Relaxed point defects in Mg2OTe (P4/nmm)

Each is one defect in a periodic cell, named by the atoms that it adds and removes. Nearby atoms may have rearranged, and its site needn't be the most stable one. Unless it was free, the lattice is the bulk crystal's, which may come from another functional.

Mg in place of one O atom (Mg33O15Te16, charge -3, atomic moments summing to 0.3 μB), relaxed in r2SCAN:
64
Lattice="-8.1195 -8.1195 0 8.1195 -8.1195 0 0 -8.1195 8.5305" pbc="T T T"
Mg -4.91 -7.105 0.23
Mg -3.282 -12.981 0.289
Mg -1.138 -10.965 0.269
Mg 4.827 -9.353 0.29
Mg -1.139 -3.235 0.264
Mg 0.462 -13.112 0.407
O 1.122 -7.103 0.375
Mg 0.484 -1.099 0.401
O 0.993 -11.154 0.625
O -2.856 -7.106 0.576
O 4.848 -7.108 0.618
O 0.996 -3.057 0.622
O 4.958 -11.39 0.657
O -3.161 -10.936 0.658
Mg 1.169 -7.102 2.321
Mg 0.946 -15.225 2.402
Mg -3.06 -15.226 2.644
Mg -2.905 -7.106 2.639
Te -4.974 -13.116 2.679
Mg 5.031 -11.34 2.698
Mg -7.025 -11.186 2.698
Mg 1.093 -11.146 2.7
Mg -3.09 -10.987 2.697
Te 3.14 -9.213 2.684
Te -0.915 -9.126 2.714
Te -0.919 -5.084 2.708
Te -1.026 -17.33 2.938
Te 3.036 -13.305 2.874
Te -1.032 -13.118 2.947
Te -5.079 -9.022 2.877
Te 1.243 -7.098 4.962
Te -2.887 -15.217 5.578
Te -2.977 -11.168 5.625
Te 5.135 -11.167 5.623
Te 1.093 -19.36 5.671
Te 1.067 -15.216 5.674
Te 5.12 -15.222 5.682
Te 1.093 -11.094 5.676
Mg 3.125 -13.11 5.849
Mg -0.921 -17.321 5.868
Mg 3.118 -17.339 5.851
Mg -4.995 -13.295 5.901
Mg -0.926 -13.126 5.868
Mg 3.119 -9.029 5.904
Mg 7.194 -13.239 6.338
Mg -0.921 -9.093 6.331
Mg -7.181 -15.219 7.502
O -4.759 -17.148 7.848
O -4.755 -13.303 7.846
O 3.029 -17.351 7.879
O -0.94 -17.24 7.905
O -0.941 -13.204 7.905
O 3.034 -13.096 7.878
O -1.431 -20.933 8.215
Mg 3.075 -15.224 8.163
O -1.434 -9.496 8.22
Mg -2.934 -17.16 8.446
Mg 6.638 -15.252 8.414
Mg -0.883 -15.223 8.418
Mg 2.973 -19.579 8.479
Mg -5.139 -18.998 8.476
Mg 1.092 -17.327 8.464
Mg -2.932 -13.287 8.453
Mg 1.093 -13.12 8.456

Mg in place of one Te atom (Mg33O16Te15, charge +2), relaxed in r2SCAN:
64
Lattice="-8.1195 -8.1195 0 8.1195 -8.1195 0 0 -8.1195 8.5305" pbc="T T T"
Mg -3.049 -13.194 0.068
Mg -5.078 -11.165 0.058
Mg -1.018 -11.162 0.055
Mg 3.042 -11.164 0.061
Mg -3.046 -9.132 0.07
Mg 1.013 -9.149 0.065
Mg 5.072 -9.134 0.071
Mg -1.033 -7.105 0.077
Mg 3.059 -7.106 0.082
Mg -3.045 -5.077 0.066
Mg 1.013 -5.061 0.069
Mg -1.017 -3.047 0.052
O 1.01 -15.224 0.321
O 1.013 -7.106 0.532
O -3.045 -11.162 0.629
O 1.012 -11.184 0.592
O 5.075 -11.167 0.628
O -3.068 -7.104 0.601
O 5.096 -7.104 0.592
O 1.012 -3.024 0.592
Mg 1.017 -15.222 2.233
Mg 1.013 -11.182 2.643
Mg -7.107 -11.144 2.642
Mg 1.018 -7.105 2.625
Mg -3.021 -15.223 2.651
Mg -3.044 -11.163 2.687
Mg 5.076 -11.166 2.686
Mg -3.07 -7.103 2.651
Te -5.066 -13.183 2.847
Te -1.023 -9.139 2.847
Te 3.05 -9.143 2.849
Te -1.02 -5.074 2.847
Te -0.93 -17.169 2.967
Te -0.924 -13.278 2.968
Te 2.959 -13.272 2.965
Te -5.16 -9.051 2.97
Mg 1.007 -15.234 5.058
Te 1.009 -7.104 5.626
Te 5.014 -15.225 5.724
Te -3.054 -11.161 5.691
Te 5.063 -11.168 5.693
Te 1.009 -19.238 5.753
Te -3.003 -15.226 5.755
Te 1.012 -11.207 5.752
Mg -5.052 -13.17 5.899
Mg 7.068 -13.175 5.9
Mg -1.052 -9.154 5.9
Mg 3.068 -9.158 5.9
Mg -1.1 -17.331 5.997
Mg 3.116 -17.331 5.998
Mg -1.093 -13.12 5.995
Mg 3.11 -13.123 5.997
O -1.045 -21.29 7.971
O -5.051 -17.275 7.974
O -1.013 -17.244 8.012
O 3.04 -17.249 8.014
O -5.052 -13.173 7.973
O -1.012 -13.204 8.012
O 3.039 -13.201 8.014
O -1.045 -9.156 7.971
Mg 1.012 -21.282 8.374
Mg -5.046 -15.224 8.376
Mg 7.071 -15.224 8.382
Mg 1.013 -9.165 8.374

Mg in place of one Te atom (Mg33O16Te15, charge +4), loosely relaxed in r2SCAN:
64
Lattice="-8.1195 -8.1195 0 8.1195 -8.1195 0 0 -8.1195 8.5305" pbc="T T T"
Mg -3.05 -13.195 0.083
Mg -5.078 -11.166 0.062
Mg -1.018 -11.16 0.093
Mg 3.042 -11.163 0.063
Mg 1.013 -9.16 0.14
Mg -3.047 -9.134 0.101
Mg 5.07 -9.133 0.087
Mg -1.041 -7.104 0.134
Mg 3.069 -7.104 0.146
Mg -3.047 -5.075 0.096
Mg 1.013 -5.049 0.142
Mg -1.017 -3.049 0.092
O 1.007 -15.224 0.164
O 1.015 -7.105 0.515
O 1.017 -11.2 0.604
O -3.079 -7.104 0.614
O 5.111 -7.103 0.604
O 1.017 -3.009 0.604
O -3.052 -11.166 0.655
O 5.069 -11.163 0.656
Mg 1.028 -15.222 2.031
Mg -3.003 -15.222 2.646
Mg -7.088 -11.131 2.649
Mg 1.012 -7.106 2.631
Mg -3.056 -11.169 2.705
Mg 1.031 -11.195 2.65
Mg 5.064 -11.164 2.705
Mg -3.063 -7.102 2.667
Te -5.052 -13.189 2.868
Te -1.028 -9.163 2.861
Te 3.068 -9.14 2.867
Te -1.025 -5.047 2.861
Te -0.875 -17.121 3.036
Te -0.872 -13.325 3.043
Te 2.925 -13.332 3.048
Te -5.196 -8.992 3.046
Mg 0.934 -15.238 4.615
Te 0.993 -7.103 5.572
Te 4.988 -15.215 5.744
Te -3.056 -11.179 5.672
Te 5.051 -11.176 5.671
Te 1.008 -19.19 5.756
Te -2.943 -15.215 5.755
Te 1.009 -11.258 5.754
Mg -5.049 -13.16 5.897
Mg 7.063 -13.141 5.899
Mg -1.06 -9.188 5.9
Mg 3.074 -9.168 5.898
Mg -1.152 -17.399 6.049
Mg 3.168 -17.368 6.038
Mg -1.148 -13.05 6.045
Mg 3.163 -13.082 6.035
O -1.056 -21.272 7.973
O -5.042 -17.281 7.974
O -1.009 -17.24 8.037
O 3.029 -17.237 8.034
O -5.042 -13.167 7.972
O -1.007 -13.208 8.034
O 3.028 -13.211 8.031
O -1.057 -9.175 7.974
Mg 1.01 -21.262 8.29
Mg -5.024 -15.224 8.297
Mg 7.049 -15.223 8.277
Mg 1.01 -9.185 8.288

Mg in place of one Te atom (Mg33O16Te15, charge -2, atomic moments summing to 0.6 μB), loosely relaxed in r2SCAN:
64
Lattice="-8.1195 -8.1195 0 8.1195 -8.1195 0 0 -8.1195 8.5305" pbc="T T T"
Mg 0.974 -13.175 0.031
Mg 0.975 -1.034 0.033
Mg -0.983 -7.105 0.1
Mg -3.011 -13.152 0.2
Mg 3.053 -11.197 0.223
Mg -5.065 -11.132 0.221
Mg 5.108 -9.178 0.198
O 0.992 -15.223 0.549
O 1.07 -7.106 0.542
O 5.122 -11.243 0.589
O -2.997 -11.086 0.589
O 0.973 -11.142 0.562
O -3.104 -7.105 0.56
O 5.06 -7.105 0.564
O 0.973 -3.067 0.561
Mg -3.123 -15.225 2.619
Mg 0.965 -15.222 2.593
Mg -7.202 -11.193 2.613
Mg 5.14 -11.241 2.642
Mg -2.979 -11.086 2.643
Mg 0.92 -11.138 2.614
Mg -3.136 -7.105 2.609
Mg 1.124 -7.103 2.564
Te -1.072 -17.246 2.806
Te -1.071 -13.203 2.802
Te 3.008 -13.165 2.859
Te -5.086 -13.142 2.907
Te -5.112 -9.164 2.853
Te 3.037 -9.19 2.907
Te -0.997 -9.052 2.864
Te -1.002 -5.156 2.87
Mg 1.269 -15.225 5.617
Te 0.913 -19.269 5.704
Te -3.257 -15.225 5.722
Te 5.118 -15.224 5.707
Te -2.988 -11.218 5.706
Te 0.923 -11.181 5.704
Te 5.136 -11.107 5.697
Te 1.018 -7.104 5.741
Mg -0.969 -16.953 5.922
Mg -0.968 -13.493 5.924
Mg 7.083 -13.225 5.917
Mg -5.15 -13.097 5.933
Mg 2.971 -9.231 5.931
Mg -1.033 -9.105 5.916
Mg 3.131 -17.363 6.047
Mg 3.133 -13.087 6.048
O -1.034 -21.304 7.976
O -5.119 -17.289 7.992
O -1.046 -17.206 7.987
O -5.119 -13.159 7.994
O -1.046 -13.242 7.988
O -1.033 -9.145 7.976
O 3.16 -17.385 8.088
O 3.161 -13.066 8.089
Mg 3.091 -15.225 8.208
Mg 1.069 -17.219 8.341
Mg 1.069 -13.23 8.342
Mg -1.021 -19.228 8.4
Mg -5.127 -15.224 8.422
Mg 7.07 -15.224 8.445
Mg -1.02 -11.221 8.401
Mg -3.062 -17.223 8.464
Mg -3.062 -13.226 8.468

Mg in place of one Te atom (Mg33O16Te15, charge -4), relaxed in r2SCAN:
64
Lattice="-8.1195 -8.1195 0 8.1195 -8.1195 0 0 -8.1195 8.5305" pbc="T T T"
Mg 1.011 -13.186 0.018
Mg -7.108 -9.135 0.014
Mg -3.046 -9.127 0.026
Mg -3.047 -5.074 0.023
Mg -1.01 -15.221 0.105
Mg -3.017 -13.17 0.125
Mg 5.103 -9.152 0.127
Mg 3.063 -11.183 0.252
Mg -5.056 -11.138 0.251
O 0.963 -11.152 0.527
O -3.098 -7.1 0.523
O 1.057 -7.101 0.531
O 0.963 -3.05 0.529
O 1.05 -15.221 0.588
O 5.157 -11.187 0.561
O -2.963 -11.135 0.561
O 5.055 -7.101 0.562
Mg 1.094 -7.101 2.525
Mg -3.146 -15.219 2.613
Mg -7.224 -11.194 2.576
Mg 5.184 -11.179 2.619
Mg -2.936 -11.142 2.618
Mg 0.897 -11.126 2.576
Mg -3.139 -7.101 2.577
Mg 1.095 -15.221 2.693
Te -1.044 -17.201 2.811
Te -1.043 -13.233 2.814
Te 3.062 -13.08 2.763
Te -5.058 -9.241 2.761
Te -1.012 -5.172 2.849
Te -5.09 -13.145 2.891
Te 3.031 -9.175 2.895
Te -1.008 -9.031 2.85
Te 0.835 -19.379 5.665
Te -3.248 -15.218 5.694
Mg 1.26 -15.22 5.674
Te 5.044 -15.222 5.7
Te -2.992 -11.168 5.692
Te 5.124 -11.151 5.69
Te 0.838 -11.061 5.665
Te 1.096 -7.097 5.786
Mg -0.898 -16.963 5.931
Mg -0.897 -13.477 5.931
Mg 7.072 -13.33 5.92
Mg -5.109 -13.067 5.916
Mg 3.014 -9.25 5.917
Mg -1.047 -8.991 5.92
Mg 3.006 -17.372 6.032
Mg 3.006 -13.069 6.032
O -1.018 -21.354 7.988
O -5.088 -17.303 7.97
O -1.083 -17.259 7.986
O -1.083 -13.181 7.985
O -5.09 -13.137 7.969
O -1.018 -9.088 7.988
O 3.158 -17.398 8.103
O 3.158 -13.043 8.103
Mg 3.052 -15.221 8.169
Mg -1.015 -19.263 8.329
Mg 1.054 -17.207 8.262
Mg -5.091 -15.22 8.325
Mg 1.054 -13.233 8.263
Mg -1.014 -11.178 8.331
Mg -0.962 -15.22 8.406

Mg in place of one Te atom (Mg33O16Te15, charge +3, atomic moments summing to 0.3 μB), loosely relaxed in r2SCAN:
64
Lattice="-8.1195 -8.1195 0 8.1195 -8.1195 0 0 -8.1195 8.5305" pbc="T T T"
Mg -3.051 -13.194 0.077
Mg -5.08 -11.165 0.068
Mg -1.017 -11.159 0.063
Mg 3.041 -11.164 0.071
Mg 1.014 -9.156 0.114
Mg -3.045 -9.13 0.078
Mg 5.07 -9.134 0.082
Mg -1.037 -7.105 0.118
Mg 3.065 -7.105 0.117
Mg -3.044 -5.078 0.072
Mg 1.013 -5.055 0.118
Mg -1.017 -3.05 0.058
O 1.006 -15.224 0.225
O 1.016 -7.106 0.53
O -3.047 -11.161 0.643
O 1.012 -11.194 0.602
O 5.075 -11.168 0.644
O -3.076 -7.103 0.61
O 5.104 -7.104 0.603
O 1.011 -3.013 0.602
Mg 1.01 -15.22 2.107
Mg 1.02 -7.106 2.634
Mg -3.015 -15.222 2.655
Mg -3.042 -11.166 2.697
Mg 1.013 -11.189 2.651
Mg 5.077 -11.167 2.699
Mg -7.106 -11.138 2.65
Mg -3.072 -7.102 2.659
Te -5.057 -13.179 2.855
Te -1.033 -9.142 2.853
Te 3.064 -9.15 2.856
Te -1.03 -5.067 2.854
Te -0.891 -17.128 3.016
Te -0.893 -13.315 3.012
Te 2.93 -13.321 3.019
Te -5.188 -9.005 3.016
Mg 1.028 -15.245 4.776
Te 1.001 -7.102 5.592
Te 4.993 -15.219 5.742
Te -3.052 -11.168 5.685
Te 5.063 -11.173 5.682
Te 1.007 -19.222 5.763
Te -2.99 -15.22 5.765
Te 1.009 -11.224 5.763
Mg -5.052 -13.163 5.896
Mg 7.065 -13.163 5.895
Mg -1.057 -9.164 5.897
Mg 3.07 -9.164 5.897
Mg -1.125 -17.355 6.022
Mg 3.148 -17.365 6.026
Mg -1.118 -13.097 6.018
Mg 3.139 -13.088 6.023
O -1.053 -21.281 7.969
O -5.047 -17.281 7.975
O -1.007 -17.237 8.023
O 3.034 -17.245 8.027
O -5.048 -13.167 7.974
O -1.004 -13.212 8.021
O 3.031 -13.205 8.025
O -1.054 -9.165 7.971
Mg 1.01 -21.27 8.321
Mg -5.035 -15.224 8.324
Mg 7.055 -15.223 8.321
Mg 1.01 -9.177 8.321

Mg in place of one Te atom (Mg33O16Te15, charge +1, atomic moments summing to 0.3 μB), relaxed in r2SCAN:
64
Lattice="-8.1195 -8.1195 0 8.1195 -8.1195 0 0 -8.1195 8.5305" pbc="T T T"
Mg -1.026 -11.108 0.015
Mg 1.056 -9.136 0.02
Mg 1.056 -5.073 0.023
Mg -1.026 -3.101 0.014
Mg 3.043 -11.195 0.059
Mg -5.076 -11.133 0.055
Mg -3.022 -13.155 0.224
Mg 5.098 -9.174 0.226
Mg -0.997 -7.104 0.151
O 0.946 -15.225 0.423
O 1.07 -7.105 0.526
O 5.057 -11.26 0.612
O 1.01 -11.166 0.587
O -3.063 -11.069 0.611
O -3.083 -7.103 0.587
O 5.078 -7.104 0.585
O 1.01 -3.042 0.587
Mg 0.809 -15.225 2.37
Mg -3.064 -15.225 2.645
Mg -7.132 -11.152 2.639
Mg 0.986 -11.175 2.639
Mg -3.089 -7.103 2.635
Mg 1.084 -7.105 2.608
Mg 5.049 -11.26 2.67
Mg -3.069 -11.07 2.669
Te -1.057 -17.276 2.836
Te -1.059 -13.179 2.838
Te -1.011 -9.104 2.845
Te -1.009 -5.108 2.846
Te -5.082 -13.149 2.87
Te 3.039 -9.177 2.872
Te 2.903 -13.313 3.003
Te -5.213 -9.018 3.005
Mg 1.339 -15.228 5.197
Te 1.003 -19.183 5.736
Te -3.071 -15.223 5.737
Te 5.117 -15.223 5.728
Te 1.003 -11.262 5.738
Te -3.005 -11.236 5.702
Te 5.113 -11.095 5.7
Te 0.989 -7.103 5.665
Mg -1.014 -17.152 5.918
Mg -1.008 -13.299 5.916
Mg -5.113 -13.173 5.911
Mg 7.078 -13.13 5.909
Mg -1.044 -9.197 5.908
Mg 3.009 -9.155 5.911
Mg 3.23 -17.356 6.04
Mg 3.225 -13.093 6.038
O -1.056 -21.261 7.964
O -5.106 -17.252 7.989
O 3.108 -17.301 8.047
O -0.989 -17.191 7.971
O -0.987 -13.257 7.97
O -5.107 -13.195 7.989
O 3.106 -13.147 8.045
O -1.057 -9.187 7.963
Mg 7.029 -15.224 8.301
Mg 3.101 -15.224 8.407
Mg 0.964 -21.289 8.472
Mg -3.051 -17.207 8.453
Mg -5.119 -15.224 8.496
Mg -3.05 -13.24 8.45
Mg 0.964 -9.159 8.47

Mg in place of one Te atom (Mg33O16Te15, charge -1, atomic moments summing to 0.3 μB), relaxed in r2SCAN:
64
Lattice="-8.1195 -8.1195 0 8.1195 -8.1195 0 0 -8.1195 8.5305" pbc="T T T"
Mg -5.067 -11.184 0.048
Mg -1.028 -11.133 0.004
Mg -1.026 -3.077 -0.001
Mg -3.006 -13.187 0.138
Mg 1.005 -13.17 0.072
Mg 3.053 -11.146 0.053
Mg -7.114 -9.158 0.072
Mg -3.085 -9.13 0.106
Mg 5.115 -9.143 0.141
Mg -3.083 -5.079 0.1
O 1.01 -15.224 0.504
O 1.021 -7.106 0.523
O 5.08 -11.183 0.595
O -3.042 -11.148 0.595
O 1.008 -11.141 0.576
O -3.075 -7.104 0.561
O 5.091 -7.105 0.558
O 1.009 -3.069 0.576
Mg 1.004 -15.224 2.516
Mg -3.064 -15.224 2.613
Mg -7.118 -11.162 2.633
Mg 0.999 -11.165 2.634
Mg -3.053 -7.102 2.618
Mg 1.035 -7.106 2.576
Mg -3.036 -11.155 2.657
Mg 5.086 -11.176 2.657
Te -1.038 -17.228 2.825
Te -1.037 -13.221 2.826
Te 3.052 -13.212 2.847
Te -5.066 -9.114 2.846
Te -5.084 -13.178 2.88
Te 3.037 -9.152 2.878
Te -1 -9.122 2.867
Te -0.998 -5.086 2.867
Mg 1.031 -15.23 5.511
Te 0.997 -19.077 5.719
Te -3.29 -15.221 5.707
Te 5.276 -15.223 5.723
Te 0.999 -11.368 5.72
Te -3.04 -11.173 5.704
Te 5.079 -11.157 5.703
Te 1.013 -7.105 5.714
Mg -5.147 -13.089 5.919
Mg 7.158 -13.109 5.914
Mg -0.962 -9.219 5.913
Mg 2.974 -9.237 5.918
Mg -1.159 -17.075 5.969
Mg 3.191 -17.132 5.991
Mg -1.152 -13.375 5.967
Mg 3.187 -13.319 5.989
O -0.993 -21.268 7.973
O -5.111 -17.3 7.981
O -1.081 -17.255 8.027
O 3.119 -17.282 8.042
O -1.078 -13.195 8.025
O 3.117 -13.168 8.04
O -5.112 -13.147 7.982
O -0.993 -9.179 7.972
Mg -5.097 -15.223 8.341
Mg 7.106 -15.224 8.338
Mg -1.022 -15.225 8.433
Mg 3.057 -15.225 8.358
Mg 1.022 -17.241 8.474
Mg 1.022 -13.209 8.48

Mg in place of one Te atom (Mg33O16Te15, charge -3, atomic moments summing to 0.3 μB), relaxed in r2SCAN:
64
Lattice="-8.1195 -8.1195 0 8.1195 -8.1195 0 0 -8.1195 8.5305" pbc="T T T"
Mg -1.006 -15.218 0.001
Mg -3.064 -5.074 0.041
Mg -3.012 -13.176 0.116
Mg 1.01 -13.174 0.058
Mg -7.111 -9.144 0.067
Mg -3.068 -9.128 0.051
Mg 5.112 -9.147 0.123
Mg -5.064 -11.161 0.188
Mg 3.059 -11.162 0.198
O 0.976 -11.136 0.541
O -3.089 -7.1 0.536
O 1.047 -7.102 0.538
O 5.067 -7.1 0.544
O 0.976 -3.066 0.543
O 1.042 -15.218 0.573
O 5.134 -11.181 0.557
O -2.993 -11.143 0.559
Mg 1.081 -7.103 2.543
Mg -3.12 -15.219 2.595
Mg -7.19 -11.186 2.595
Mg 5.164 -11.173 2.616
Mg -2.964 -11.146 2.618
Mg 0.929 -11.129 2.593
Mg -3.108 -7.098 2.588
Mg 1.079 -15.214 2.663
Te -1.044 -17.21 2.796
Te -1.041 -13.223 2.795
Te 3.07 -13.092 2.771
Te -5.045 -9.216 2.771
Te -5.083 -13.137 2.878
Te 3.037 -9.187 2.882
Te -1.007 -9.065 2.871
Te -1.005 -5.14 2.871
Mg 1.161 -15.231 5.609
Te 0.919 -19.234 5.687
Te -3.297 -15.215 5.694
Te 5.118 -15.213 5.703
Te -2.979 -11.182 5.688
Te 0.92 -11.207 5.68
Te 5.134 -11.14 5.687
Te 1.062 -7.1 5.762
Mg -1.011 -13.486 5.944
Mg 7.116 -13.227 5.909
Mg -5.124 -13.066 5.92
Mg 2.997 -9.253 5.921
Mg -1.004 -9.089 5.91
Mg 3.09 -17.279 5.993
Mg -1.022 -16.961 5.95
Mg 3.08 -13.166 5.988
O -1.001 -21.319 7.971
O -5.105 -17.3 7.976
O -1.093 -17.255 8.009
O -1.085 -13.191 8.004
O -5.104 -13.137 7.974
O -1 -9.119 7.972
O 3.152 -17.356 8.055
O 3.145 -13.091 8.051
Mg 3.052 -15.224 8.208
Mg 1.041 -17.208 8.295
Mg -5.098 -15.218 8.34
Mg 1.041 -13.234 8.309
Mg -1.021 -19.255 8.393
Mg -0.978 -15.224 8.433
Mg -1.016 -11.187 8.381
